Relaxed structures from a DFT study of one Ir atom on free-standing monolayer 1H-MoS2 with a vacancy of one Mo and all its six S neighbours

They can include metastable forms and reference structures, such as a clean host or a free molecule. Learned potentials proposed many of the starting structures, and made any amorphous part.

A slab (Mo26S48, net moment 4 μB), relaxed in r2SCAN+rVV10:
74
Lattice="14.2758 8.2421 0 -14.2758 8.2421 0 0 0 17" pbc="T T F"
S -1.545 4.534 6.941
S 1.553 4.534 6.941
S -7.904 4.588 6.947
S 7.912 4.588 6.947
S -9.587 7.34 6.935
S 9.595 7.34 6.935
S 0.004 7.362 6.949
S -3.154 12.901 6.928
S 3.161 12.901 6.929
S -2.923 1.687 6.977
S -4.703 4.545 6.952
S 4.71 4.545 6.953
S -6.348 7.333 6.951
S -3.156 7.348 6.951
S 3.163 7.348 6.951
S 6.355 7.333 6.95
S -11.346 9.929 6.976
S -8.002 10.08 6.959
S -4.765 10.103 6.951
S 4.772 10.103 6.951
S 8.009 10.08 6.959
S -1.559 10.161 6.957
S 1.566 10.161 6.957
S 0.003 13.142 6.987
Mo -4.643 2.708 8.5
Mo 4.651 2.708 8.5
Mo -1.404 2.765 8.5
Mo 1.411 2.765 8.5
Mo -9.511 5.518 8.5
Mo -6.31 5.487 8.5
Mo -3.141 5.496 8.5
Mo 0.004 5.504 8.5
Mo 3.148 5.496 8.5
Mo 6.317 5.487 8.5
Mo 9.518 5.518 8.5
Mo -11.185 8.071 8.5
Mo 11.193 8.071 8.5
Mo -7.96 8.243 8.5
Mo 7.968 8.243 8.5
Mo -4.757 8.261 8.5
Mo -1.574 8.296 8.5
Mo 1.581 8.296 8.5
Mo 4.764 8.261 8.5
Mo -6.378 10.999 8.5
Mo -3.166 11.04 8.5
Mo 3.174 11.04 8.5
Mo 6.386 10.999 8.5
Mo 0.004 11.133 8.5
Mo -1.727 13.905 8.5
Mo 1.734 13.905 8.5
S -2.923 1.687 10.023
S -4.703 4.545 10.047
S 4.71 4.544 10.047
S -6.348 7.333 10.049
S -3.156 7.348 10.049
S 3.163 7.348 10.049
S 6.355 7.333 10.049
S -11.346 9.929 10.023
S -8.002 10.08 10.041
S -4.765 10.103 10.049
S 4.772 10.103 10.049
S 8.009 10.08 10.041
S -1.559 10.161 10.043
S 1.566 10.161 10.043
S 0.004 13.142 10.013
S -1.545 4.534 10.059
S 1.553 4.534 10.059
S -7.904 4.588 10.053
S 7.912 4.588 10.053
S -9.587 7.34 10.065
S 9.595 7.34 10.065
S 0.004 7.362 10.051
S -3.153 12.901 10.072
S 3.161 12.901 10.072

A slab (IrMo26S48, net moment 1 μB), relaxed in r2SCAN+rVV10:
75
Lattice="14.2758 8.2421 0 -14.2758 8.2421 0 0 0 17" pbc="T T F"
S -3.014 1.806 6.938
S -1.549 4.468 6.948
S 0.003 7.301 6.95
S 3.108 12.898 6.946
S 0.044 12.982 6.932
S 2.928 1.706 6.967
S 1.539 4.446 6.955
S 4.74 4.534 6.957
S -7.952 4.594 6.95
S -4.752 4.569 6.951
S 7.982 4.608 6.958
S -6.37 7.342 6.952
S -3.165 7.314 6.952
S 3.171 7.295 6.952
S 6.379 7.324 6.953
S -9.646 7.356 6.956
S 9.675 7.388 6.96
S -7.984 10.081 6.957
S -4.743 10.104 6.952
S -1.567 10.105 6.953
S 1.579 10.094 6.951
S 4.755 10.082 6.953
S 7.966 10.076 6.95
S -3.04 12.931 6.964
Mo 1.363 2.647 8.5
Mo -4.713 2.739 8.5
Mo -1.405 2.675 8.5
Mo 4.666 2.7 8.5
Mo -0.004 5.442 8.5
Mo 3.155 5.442 8.5
Mo -6.354 5.501 8.5
Mo -3.16 5.46 8.5
Mo 6.36 5.484 8.5
Mo 9.609 5.552 8.5
Ir 13.72 7.954 8.5
Mo -11.286 8.129 8.5
Mo -7.983 8.249 8.5
Mo -1.574 8.245 8.5
Mo 1.586 8.238 8.5
Mo 4.766 8.233 8.5
Mo -4.759 8.254 8.5
Mo 7.991 8.255 8.5
Mo 11.32 8.301 8.5
Mo -6.348 11.005 8.5
Mo -3.134 11.036 8.5
Mo 0.011 11.049 8.5
Mo 3.157 11.018 8.5
Mo 6.354 10.996 8.5
Mo 4.711 13.763 8.5
Mo -1.429 13.912 8.5
Mo 1.61 13.896 8.5
S 2.928 1.706 10.033
S 1.539 4.446 10.045
S 4.74 4.534 10.043
S -4.752 4.569 10.049
S 7.982 4.608 10.042
S -6.37 7.342 10.048
S -3.165 7.314 10.048
S 3.17 7.295 10.048
S 6.379 7.324 10.047
S -9.646 7.356 10.044
S 9.675 7.388 10.04
S -7.984 10.081 10.043
S -4.743 10.103 10.048
S -1.567 10.105 10.047
S 1.579 10.094 10.049
S 4.755 10.082 10.048
S -3.039 12.931 10.036
S -3.014 1.806 10.062
S -1.548 4.468 10.052
S -7.952 4.594 10.05
S 0.003 7.301 10.05
S 7.966 10.076 10.05
S 3.108 12.898 10.054
S 0.044 12.981 10.068

A slab (IrMo26S48, net moment 3 μB), relaxed in r2SCAN+rVV10:
75
Lattice="14.2758 8.2421 0 -14.2758 8.2421 0 0 0 17" pbc="T T F"
S -3.018 1.788 6.932
S -1.559 4.483 6.946
S 6.317 12.834 6.95
S 3.088 12.907 6.948
S 0.05 12.969 6.938
S 1.54 4.451 6.956
S 4.732 4.528 6.957
S -4.752 4.561 6.951
S 7.975 4.607 6.958
S -6.38 7.338 6.952
S -3.175 7.317 6.953
S -0.004 7.299 6.95
S 3.167 7.295 6.952
S 6.372 7.323 6.952
S -9.662 7.35 6.956
S 9.673 7.385 6.964
S -11.342 9.923 6.967
S -7.986 10.078 6.958
S -4.75 10.102 6.953
S -1.574 10.101 6.95
S 1.573 10.083 6.951
S 4.744 10.085 6.953
S 7.961 10.073 6.953
S -3.047 12.925 6.959
Mo 1.388 2.644 8.5
Mo -4.709 2.725 8.5
Mo -1.443 2.687 8.5
Mo -0.009 5.439 8.5
Mo 3.146 5.444 8.5
Mo -6.356 5.494 8.5
Mo -3.163 5.465 8.5
Mo 6.35 5.482 8.5
Mo -11.309 8.097 8.5
Mo -1.584 8.245 8.5
Mo 1.58 8.229 8.5
Mo 4.761 8.234 8.5
Mo -7.993 8.252 8.5
Mo -4.77 8.251 8.5
Mo 7.984 8.251 8.5
Mo 11.33 8.29 8.5
Mo -9.612 10.931 8.5
Mo -6.354 11.006 8.5
Mo -3.138 11.033 8.5
Mo 0.009 11.032 8.5
Mo 3.141 11.016 8.5
Mo 6.347 10.996 8.5
Mo -4.67 13.786 8.5
Mo 4.703 13.758 8.5
Mo -1.434 13.893 8.5
Mo 1.606 13.928 8.5
Ir -0.53 16.145 8.499
S 1.54 4.451 10.044
S 4.732 4.528 10.043
S -4.752 4.561 10.049
S 7.975 4.607 10.042
S -6.38 7.338 10.048
S -3.175 7.317 10.048
S 3.167 7.295 10.048
S 6.372 7.323 10.048
S -9.663 7.35 10.044
S 9.673 7.385 10.035
S -11.343 9.923 10.033
S -7.986 10.078 10.043
S -4.75 10.102 10.047
S 1.573 10.083 10.049
S 4.744 10.084 10.048
S 7.961 10.073 10.047
S -3.047 12.925 10.04
S -3.018 1.787 10.068
S -1.559 4.483 10.054
S -0.004 7.299 10.05
S -1.574 10.101 10.05
S 6.317 12.834 10.05
S 3.087 12.908 10.052
S 0.05 12.969 10.062

A slab (IrMo26S48, net moment 3 μB), relaxed in r2SCAN+rVV10:
75
Lattice="14.2758 8.2421 0 -14.2758 8.2421 0 0 0 17" pbc="T T F"
S -11.298 9.949 6.941
S 11.296 9.949 6.941
S -1.537 4.391 6.976
S 1.535 4.391 6.976
S -4.731 4.537 6.952
S 4.729 4.537 6.952
S -7.96 4.601 6.955
S 7.958 4.602 6.955
S -6.36 7.332 6.955
S -3.154 7.297 6.956
S -0.001 7.284 6.957
S 3.152 7.296 6.956
S 6.359 7.332 6.955
S -9.658 7.371 6.96
S 9.656 7.371 6.961
S -7.971 10.076 6.954
S -4.734 10.105 6.957
S -1.562 10.125 6.956
S 1.56 10.125 6.956
S 4.732 10.105 6.957
S 7.969 10.076 6.953
S -3.058 12.964 6.964
S 3.056 12.964 6.964
S -0.001 13.086 6.952
Mo -1.415 2.503 8.5
Mo 1.412 2.502 8.5
Mo -3.144 5.425 8.5
Mo -0.001 5.402 8.5
Mo 3.142 5.425 8.5
Mo -9.581 5.544 8.5
Mo -6.341 5.485 8.5
Mo 6.339 5.485 8.5
Mo 9.58 5.544 8.5
Mo -11.321 8.182 8.5
Mo -4.749 8.245 8.5
Mo -1.573 8.247 8.5
Mo 1.571 8.247 8.5
Mo 4.747 8.245 8.5
Mo 11.32 8.182 8.5
Mo -7.98 8.252 8.5
Mo 7.979 8.252 8.5
Mo -9.594 10.943 8.5
Mo 9.592 10.943 8.5
Mo -6.35 11.003 8.5
Mo 6.348 11.003 8.5
Mo -3.127 11.058 8.5
Mo -0.001 11.1 8.5
Mo 3.125 11.058 8.5
Mo -1.519 14.033 8.5
Mo 1.517 14.034 8.5
Ir -0.002 16.326 8.5
S -1.537 4.391 10.024
S 1.535 4.391 10.024
S -4.731 4.537 10.048
S 4.729 4.537 10.048
S -7.96 4.601 10.044
S 7.958 4.601 10.044
S -6.36 7.332 10.045
S -3.154 7.297 10.044
S -0.001 7.284 10.043
S 3.151 7.296 10.044
S 6.359 7.332 10.045
S -9.657 7.371 10.04
S 9.656 7.371 10.04
S -7.971 10.076 10.046
S -4.734 10.105 10.042
S -1.562 10.125 10.044
S 1.56 10.125 10.044
S 4.732 10.105 10.042
S 7.969 10.076 10.046
S -3.057 12.964 10.036
S 3.055 12.964 10.036
S -0.001 13.085 10.048
S -11.298 9.949 10.059
S 11.296 9.949 10.059

A slab (Mo26S48, net moment 4 μB), relaxed in r2SCAN+rVV10:
74
Lattice="14.2758 8.2421 0 -14.2758 8.2421 0 0 0 17" pbc="T T F"
S -1.553 4.504 6.936
S 1.533 4.523 6.929
S -9.586 7.297 6.929
S -0.011 7.338 6.947
S 9.583 7.313 6.941
S -6.368 12.8 6.949
S 6.356 12.794 6.947
S -3.144 12.873 6.941
S 3.131 12.876 6.935
S -2.916 1.687 6.977
S -4.718 4.508 6.959
S 4.703 4.512 6.957
S -6.357 7.3 6.951
S -3.166 7.314 6.95
S 3.15 7.317 6.951
S 6.34 7.301 6.951
S -11.373 9.911 6.986
S -8.011 10.047 6.956
S 7.995 10.043 6.953
S -4.776 10.071 6.951
S -1.574 10.133 6.953
S 1.552 10.132 6.959
S 4.758 10.074 6.95
S 0.01 13.103 6.977
Mo -1.388 2.755 8.501
Mo 1.377 2.785 8.5
Mo -6.327 5.455 8.5
Mo -3.148 5.463 8.5
Mo -0.013 5.482 8.5
Mo 3.138 5.464 8.5
Mo 6.311 5.457 8.5
Mo -11.168 8.031 8.5
Mo 11.185 8.076 8.501
Mo -7.968 8.216 8.5
Mo -4.765 8.228 8.5
Mo 4.749 8.232 8.5
Mo 7.952 8.214 8.5
Mo -1.587 8.27 8.5
Mo 1.567 8.266 8.5
Mo -9.633 10.915 8.5
Mo 9.615 10.91 8.5
Mo -6.388 10.967 8.5
Mo -3.179 11.01 8.5
Mo 3.163 11.015 8.5
Mo 6.375 10.963 8.5
Mo -0.014 11.103 8.5
Mo -4.758 13.729 8.5
Mo 4.748 13.72 8.5
Mo -1.683 13.879 8.501
Mo 1.699 13.893 8.501
S -2.917 1.688 10.024
S -4.718 4.508 10.041
S 4.703 4.511 10.043
S -6.357 7.3 10.049
S -3.166 7.314 10.05
S 3.15 7.318 10.049
S 6.34 7.301 10.049
S -11.373 9.91 10.014
S -8.011 10.047 10.043
S 7.995 10.043 10.047
S -4.776 10.071 10.049
S -1.574 10.133 10.047
S 1.552 10.132 10.041
S 4.758 10.074 10.05
S 0.01 13.103 10.024
S -1.553 4.505 10.065
S 1.533 4.523 10.071
S -9.586 7.297 10.071
S -0.011 7.339 10.053
S 9.582 7.313 10.06
S -6.368 12.8 10.051
S 6.357 12.794 10.053
S -3.145 12.872 10.06
S 3.132 12.875 10.065
